Relaxed surfaces of Ti4MgN2 (Cmcm)

Miller indices refer to the conventional cell with roughly a = 3.1 Å, b = 10.6 Å, c = 11.0 Å. A slab's termination, or an adsorbate's site, needn't be the most stable one. Unless it was free, the lattice is the bulk crystal's, which may come from another functional.

A (001) slab (4 Mg, 8 N and 16 Ti atoms, net moment 0.4 μB), relaxed in r2SCAN with the first 10 atoms held:
28
Lattice="5.5298 0 0 1.7609 5.9862 0 0 0 24.0461" pbc="T T F"
Ti 5.005 1.782 11.187
Mg 1.994 2.667 11.187
Ti 5.886 4.775 11.187
Mg 2.874 5.66 11.187
Ti 2.963 0.755 12.859
Ti 3.844 3.748 12.859
N 4.613 1.896 13.291
N 5.494 4.889 13.291
Ti 0 0 13.941
Ti 0.88 2.993 13.941
Ti 3.324 2.278 7.384
Ti 4.204 5.27 7.385
N 1.732 1.124 7.783
N 2.612 4.117 7.784
Ti 0.897 2.991 8.57
Ti 1.776 5.984 8.57
N 4.605 1.898 9.002
N 5.486 4.891 9.002
Ti 2.986 0.748 9.522
Ti 3.867 3.741 9.522
N 1.844 1.084 14.556
N 2.724 4.076 14.555
Ti 3.54 2.21 15.122
Ti 4.42 5.204 15.121
Ti 1.077 1.308 16.353
Ti 1.96 4.301 16.352
Mg 3.886 0.479 17.497
Mg 4.769 3.479 17.497

A (001) slab (4 Mg, 8 N and 16 Ti atoms, net moment 0.4 μB), relaxed in r2SCAN with the first 18 atoms held:
28
Lattice="5.5298 0 0 1.7609 5.9862 0 0 0 24.0461" pbc="T T F"
Ti 3.324 2.278 6.134
Ti 4.204 5.27 6.135
N 1.732 1.124 6.533
N 2.612 4.117 6.534
Ti 0.897 2.991 7.32
Ti 1.776 5.984 7.32
N 4.605 1.898 7.752
N 5.486 4.891 7.752
Ti 2.986 0.748 8.272
Ti 3.867 3.741 8.272
Ti 5.005 1.782 9.937
Mg 1.994 2.667 9.937
Ti 5.886 4.775 9.937
Mg 2.874 5.66 9.937
Ti 2.963 0.755 11.609
Ti 3.844 3.748 11.609
N 4.613 1.896 12.041
N 5.494 4.889 12.041
Ti 0.885 2.992 12.583
Ti 1.765 5.985 12.583
N 1.832 1.088 13.289
N 2.712 4.08 13.289
Ti 3.533 2.213 13.863
Ti 4.413 5.206 13.862
Ti 1.045 1.319 15.061
Ti 1.927 4.311 15.06
Mg 3.853 0.493 16.247
Mg 4.734 3.486 16.246

A (001) slab with Cl added as an adsorbate (1 Cl, 4 Mg, 8 N and 16 Ti atoms, net moment 1.1 μB), relaxed in r2SCAN with the first 18 atoms held:
29
Lattice="5.5298 0 0 1.7609 5.9862 0 0 0 24.0461" pbc="T T F"
Mg 3.886 0.479 5.299
Mg 4.769 3.479 5.299
Ti 1.077 1.308 6.443
Ti 1.96 4.301 6.444
Ti 3.54 2.21 7.674
Ti 4.42 5.204 7.675
N 1.844 1.084 8.24
N 2.724 4.076 8.241
Ti 0 0 8.855
Ti 0.88 2.993 8.855
N 4.613 1.896 9.506
N 5.494 4.889 9.506
Ti 2.963 0.755 9.937
Ti 3.844 3.748 9.937
Ti 5.005 1.782 11.609
Mg 1.994 2.667 11.609
Ti 5.886 4.775 11.609
Mg 2.874 5.66 11.609
Ti 2.987 0.756 13.282
Ti 3.849 3.739 13.262
N 4.607 1.908 13.791
N 5.467 4.887 13.794
Ti 0.915 2.984 14.245
Ti 1.792 5.981 14.217
N 1.744 1.107 15.01
N 2.612 4.124 14.982
Ti 3.345 2.283 15.431
Ti 4.208 5.257 15.434
Cl 5.182 3.362 16.765
